Relaxed structures: Fm-3m Pt(100) on I-42d AgGaSe2(110)

12 cells of Pt(100) on 2 of AgGaSe2(110), with [011] along [1-10]; the film is strained by +1.3% and −1.6% in the plane and +0.3% along its normal. The learned potential PET-MAD placed the film on the substrate, for up to three pairs of terminations. DFT then relaxed up to 6 Å on each side of the interface, with the rest of the substrate held and the rest of the film rigid, and the same atoms of each slab alone.

The interface (Ag22Ga22Pt72Se44), relaxed in r2SCAN+rVV10:
160
Lattice="5.17 6.6954 0 -8.6709 6.6954 0 0 0 48" pbc="T T F"
Se -4.032 6.029 7.309
Se 2.889 6.029 7.309
Se 0 2.494 7.97
Se -1.75 9.19 7.97
Ag -4.598 3.78 8.415
Ag 2.323 3.78 8.415
Ga -2.223 6.889 8.426
Ga 4.698 6.889 8.426
Ag -4.92 6.541 9.726
Ag 2.001 6.541 9.726
Se -0.65 5.835 9.874
Se -2.401 12.53 9.874
Ga -0.903 3.424 9.984
Ga -2.653 10.119 9.984
Se -3.149 2.532 10.173
Se -4.899 9.227 10.173
Se 0.272 2.64 11.969
Se -1.478 9.336 11.969
Ag -0.018 0.014 12.114
Ag -1.768 6.71 12.114
Ga -6.093 10.031 12.104
Ga 0.827 10.031 12.104
Se -4.227 5.754 12.195
Se 2.694 5.754 12.195
Se -5.082 9.103 14.084
Se 1.839 9.103 14.084
Ag -0.875 3.348 14.214
Ga -5.211 6.695 14.214
Ga 1.71 6.695 14.214
Ag -2.626 10.043 14.214
Se -7.508 5.961 14.344
Se -0.587 5.961 14.344
Se -4.047 5.961 16.199
Se 2.873 5.961 16.199
Ga 0 0 16.329
Ag -4.336 3.348 16.329
Ag 2.585 3.348 16.329
Ga -1.75 6.695 16.329
Se 0.129 2.408 16.459
Se -1.621 9.103 16.459
Se -0.746 5.755 18.313
Se -2.497 12.451 18.313
Ga -0.875 3.348 18.443
Ag -5.211 6.695 18.443
Ag 1.71 6.695 18.443
Ga -2.626 10.043 18.443
Se -3.172 2.614 18.573
Se -4.923 9.309 18.573
Se 0.288 2.614 20.428
Se -1.462 9.309 20.428
Ag 0 0 20.558
Ga -4.335 3.348 20.558
Ga 2.585 3.348 20.558
Ag -1.75 6.695 20.558
Se -4.206 5.755 20.688
Se 2.714 5.755 20.688
Se -5.082 9.103 22.543
Se 1.839 9.103 22.543
Ag -0.875 3.348 22.673
Ga -5.211 6.695 22.673
Ga 1.71 6.695 22.673
Ag -2.626 10.043 22.673
Se -7.508 5.961 22.803
Se -0.587 5.961 22.803
Se 2.872 5.886 24.641
Ag 2.344 3.257 24.664
Ag -4.388 3.423 24.734
Se -4.116 6.047 24.73
Ga -1.792 6.695 24.758
Ga -3.473 13.312 24.83
Se -1.638 9.089 24.914
Se -0.023 2.32 24.969
Se -0.816 5.645 26.686
Se -7.34 5.763 26.68
Ag 1.594 6.784 26.723
Ag -5.249 7.498 26.66
Se -3.316 2.653 27.046
Ga -0.97 3.226 27.042
Ga -2.573 10.026 26.963
Se -4.963 10.054 27.022
Se 0.69 2.548 28.692
Se -1.491 8.65 28.658
Ag -2.255 5.446 28.829
Ag -3.376 13.165 28.818
Ga -3.945 3.229 29.318
Ga -4.869 10.875 29.32
Se 1.329 6.233 29.425
Se -4.816 7.178 29.422
Pt 1.617 4.024 30.601
Pt -2.61 7.51 30.723
Pt -0.871 9.784 30.72
Pt -0.165 1.752 30.811
Pt -4.327 5.231 30.815
Pt 3.384 6.268 30.816
Pt -2.112 3.557 30.941
Pt -3.049 11.282 30.91
Pt -0.52 5.763 30.964
Pt -6.649 6.788 30.955
Pt 1.307 8.088 30.977
Pt -4.844 9.086 30.974
Pt -1.951 1.587 32.929
Pt -4.158 3.285 32.859
Pt -0.223 3.801 32.903
Pt -6.322 4.885 32.903
Pt -2.383 5.529 32.885
Pt 1.474 6.013 32.906
Pt -8.524 6.583 32.859
Pt -4.574 7.136 32.915
Pt -0.723 7.76 32.87
Pt -6.812 8.831 32.869
Pt -2.852 9.383 32.903
Pt -5.082 11.001 32.87
Pt -0.037 1.845 34.874
Pt -2.214 3.539 34.869
Pt 1.691 4.074 34.883
Pt -4.359 5.201 34.87
Pt -0.468 5.773 34.875
Pt 3.402 6.303 34.857
Pt -6.541 6.864 34.855
Pt -2.645 7.44 34.873
Pt 1.244 7.994 34.858
Pt -4.83 9.093 34.874
Pt -0.918 9.673 34.868
Pt -3.111 11.343 34.866
Pt -1.985 1.575 36.826
Pt -4.153 3.249 36.826
Pt -0.262 3.807 36.826
Pt -6.321 4.923 36.826
Pt -2.429 5.481 36.826
Pt 1.462 6.038 36.826
Pt -8.488 6.596 36.826
Pt -4.597 7.154 36.826
Pt -0.706 7.712 36.826
Pt -6.765 8.828 36.826
Pt -2.874 9.386 36.826
Pt -5.042 11.06 36.826
Pt -0.038 1.854 38.789
Pt -2.206 3.527 38.789
Pt 1.685 4.085 38.789
Pt -4.374 5.201 38.789
Pt -0.483 5.759 38.789
Pt 3.408 6.317 38.789
Pt -6.542 6.875 38.789
Pt -2.651 7.433 38.789
Pt 1.241 7.991 38.789
Pt -4.818 9.107 38.789
Pt -0.927 9.665 38.789
Pt -3.095 11.339 38.789
Pt -1.983 1.575 40.705
Pt -4.151 3.249 40.705
Pt -0.26 3.807 40.705
Pt -6.319 4.923 40.705
Pt -2.428 5.481 40.705
Pt 1.463 6.039 40.705
Pt -8.487 6.597 40.705
Pt -4.596 7.155 40.705
Pt -0.704 7.713 40.705
Pt -6.763 8.829 40.705
Pt -2.872 9.387 40.705
Pt -5.04 11.061 40.705

The strained slab of Fm-3m Pt(100) alone (Pt72), relaxed in r2SCAN+rVV10:
72
Lattice="5.17 6.6954 0 -8.6709 6.6954 0 0 0 23.04" pbc="T T F"
Pt -0.039 1.856 6.664
Pt -2.207 3.53 6.664
Pt 1.684 4.088 6.664
Pt -4.374 5.204 6.664
Pt -0.483 5.761 6.664
Pt 3.408 6.319 6.664
Pt -6.542 6.877 6.664
Pt -2.651 7.435 6.664
Pt 1.24 7.994 6.664
Pt -4.819 9.109 6.664
Pt -0.927 9.668 6.664
Pt -3.095 11.341 6.664
Pt -1.984 1.577 8.587
Pt -4.152 3.251 8.587
Pt -0.261 3.809 8.587
Pt -6.32 4.925 8.587
Pt -2.429 5.483 8.587
Pt 1.462 6.041 8.587
Pt -8.488 6.598 8.587
Pt -4.597 7.157 8.587
Pt -0.706 7.715 8.587
Pt -6.764 8.83 8.587
Pt -2.873 9.388 8.587
Pt -5.041 11.062 8.587
Pt -0.04 1.855 10.539
Pt -2.208 3.53 10.539
Pt 1.683 4.087 10.538
Pt -4.375 5.203 10.539
Pt -0.484 5.761 10.539
Pt 3.407 6.319 10.539
Pt -6.543 6.877 10.539
Pt -2.652 7.435 10.538
Pt 1.239 7.993 10.539
Pt -4.82 9.109 10.539
Pt -0.929 9.667 10.539
Pt -3.096 11.341 10.539
Pt -1.986 1.576 12.499
Pt -4.154 3.25 12.499
Pt -0.262 3.808 12.499
Pt -6.321 4.924 12.499
Pt -2.43 5.482 12.499
Pt 1.461 6.04 12.499
Pt -8.489 6.598 12.499
Pt -4.598 7.156 12.499
Pt -0.707 7.714 12.499
Pt -6.766 8.83 12.499
Pt -2.875 9.388 12.499
Pt -5.042 11.062 12.499
Pt -0.039 1.855 14.462
Pt -2.207 3.529 14.462
Pt 1.684 4.087 14.462
Pt -4.375 5.203 14.462
Pt -0.484 5.761 14.462
Pt 3.408 6.319 14.462
Pt -6.542 6.877 14.462
Pt -2.651 7.435 14.462
Pt 1.24 7.993 14.462
Pt -4.819 9.108 14.462
Pt -0.928 9.666 14.462
Pt -3.096 11.34 14.462
Pt -1.984 1.577 16.377
Pt -4.152 3.251 16.377
Pt -0.261 3.809 16.377
Pt -6.32 4.925 16.377
Pt -2.429 5.483 16.377
Pt 1.463 6.041 16.377
Pt -8.487 6.599 16.377
Pt -4.596 7.157 16.377
Pt -0.705 7.715 16.377
Pt -6.764 8.83 16.377
Pt -2.873 9.388 16.377
Pt -5.041 11.062 16.377
